Relaxed structures: I41/amd Sn(100) on Cmcm ScSi(010)

4 cells of Sn(100) on 5 of ScSi(010), with [012] along [10-2]; the film is strained by +1.8% and −3.6% in the plane and +0.9% along its normal. The learned potential PET-MAD placed the film on the substrate, for up to three pairs of terminations. DFT then relaxed up to 6 Å on each side of the interface, with the rest of the substrate held and the rest of the film rigid, and the same atoms of each slab alone.

The interface (Sc30Si30Sn32), relaxed in r2SCAN+rVV10:
92
Lattice="-7.3257 3.986 0 -3.6629 -7.972 0 0 0 38.4" pbc="T T F"
Sc -10.08 -3.982 7.309
Sc -6.417 -3.982 7.309
Sc -2.754 -3.982 7.309
Sc -6.417 0.004 7.309
Sc -2.754 0.004 7.309
Si -4.584 -5.976 7.761
Si -8.247 -1.99 7.761
Si -4.584 -1.99 7.761
Si -0.921 -1.99 7.761
Si -4.584 1.996 7.761
Si -6.416 -5.978 9.352
Si -2.753 -5.978 9.352
Si -6.416 -1.992 9.352
Si -2.753 -1.992 9.352
Si -6.416 1.994 9.352
Sc -8.247 -3.986 9.948
Sc -4.584 -3.986 9.948
Sc -8.247 0 9.948
Sc -4.584 0 9.948
Sc -0.921 0 9.948
Sc -6.41 -5.979 12.104
Sc -2.747 -5.979 12.104
Sc -6.41 -1.993 12.104
Sc -2.747 -1.993 12.104
Sc -6.41 1.993 12.104
Si -8.241 -3.986 12.683
Si -4.579 -3.986 12.683
Si -8.241 0 12.683
Si -4.579 0 12.683
Si -0.916 0 12.683
Si -10.073 -3.986 14.278
Si -6.41 -3.986 14.278
Si -2.747 -3.986 14.278
Si -6.41 0 14.278
Si -2.747 0 14.278
Sc -4.579 -5.979 14.857
Sc -8.241 -1.993 14.857
Sc -4.579 -1.993 14.857
Sc -0.916 -1.993 14.857
Sc -4.579 1.993 14.857
Sc -10.082 -3.983 17.033
Sc -6.41 -3.986 17.043
Sc -2.736 -3.987 17.032
Sc -6.406 -0.003 17.042
Sc -2.75 0.004 17.042
Si -4.581 -5.974 17.617
Si -8.238 -1.997 17.617
Si -4.567 -1.995 17.635
Si -0.915 -1.992 17.63
Si -4.589 1.996 17.635
Si -6.418 -5.964 19.196
Si -2.746 -5.979 19.179
Si -6.4 -2.007 19.196
Si -2.727 -2 19.207
Si -6.429 2.002 19.208
Sc -8.277 -3.97 19.846
Sc -4.54 -4 19.844
Sc -8.216 -0.035 19.834
Sc -0.941 0.037 19.834
Sc -4.579 0.001 19.909
Sn -7.526 -5.604 22.246
Sn -5.307 -2.373 22.243
Sn -4.458 -5.719 22.349
Sn -8.375 -2.253 22.349
Sn -2.311 -3.45 22.39
Sn -2.736 -0.453 22.369
Sn -6.426 0.45 22.371
Sn -6.854 3.447 22.392
Sn -7.569 -5.487 25.28
Sn -4.478 -5.493 25.32
Sn -2.069 -3.512 25.325
Sn -8.348 -2.476 25.32
Sn -5.257 -2.483 25.28
Sn -2.866 -0.459 25.306
Sn -6.298 0.461 25.307
Sn -7.094 3.515 25.326
Sn -4.261 -6.104 28.333
Sn -7.654 -4.855 28.331
Sn -5.176 -3.114 28.333
Sn -2.16 -2.862 28.331
Sn -8.57 -1.865 28.331
Sn -6.092 -0.125 28.333
Sn -3.075 0.128 28.331
Sn -7.008 2.865 28.333
Sn -7.48 -5.569 31.241
Sn -4.428 -5.394 31.246
Sn -1.985 -3.576 31.241
Sn -8.395 -2.58 31.241
Sn -5.344 -2.404 31.246
Sn -2.901 -0.587 31.241
Sn -6.26 0.586 31.246
Sn -7.176 3.575 31.246

The strained slab of I41/amd Sn(100) alone (Sn32), relaxed in r2SCAN+rVV10:
32
Lattice="-7.3257 3.986 0 -3.6629 -7.972 0 0 0 22.4" pbc="T T F"
Sn -4.294 -5.975 6.682
Sn -7.627 -4.973 6.684
Sn -5.21 -2.986 6.682
Sn -2.133 -2.981 6.683
Sn -8.543 -1.984 6.683
Sn -6.125 0.004 6.682
Sn -3.049 0.009 6.684
Sn -7.041 2.994 6.682
Sn -4.415 -5.511 9.667
Sn -7.504 -5.444 9.666
Sn -2.009 -3.451 9.666
Sn -8.419 -2.454 9.666
Sn -5.331 -2.521 9.667
Sn -2.925 -0.461 9.666
Sn -6.247 0.468 9.667
Sn -7.162 3.458 9.667
Sn -4.263 -6.106 12.661
Sn -7.656 -4.857 12.66
Sn -5.178 -3.116 12.661
Sn -2.162 -2.864 12.66
Sn -8.572 -1.867 12.66
Sn -6.094 -0.127 12.661
Sn -3.077 0.126 12.66
Sn -7.01 2.863 12.661
Sn -7.481 -5.571 15.569
Sn -4.43 -5.395 15.575
Sn -1.987 -3.578 15.569
Sn -8.397 -2.582 15.569
Sn -5.346 -2.406 15.575
Sn -2.903 -0.589 15.569
Sn -6.262 0.584 15.575
Sn -7.177 3.573 15.575
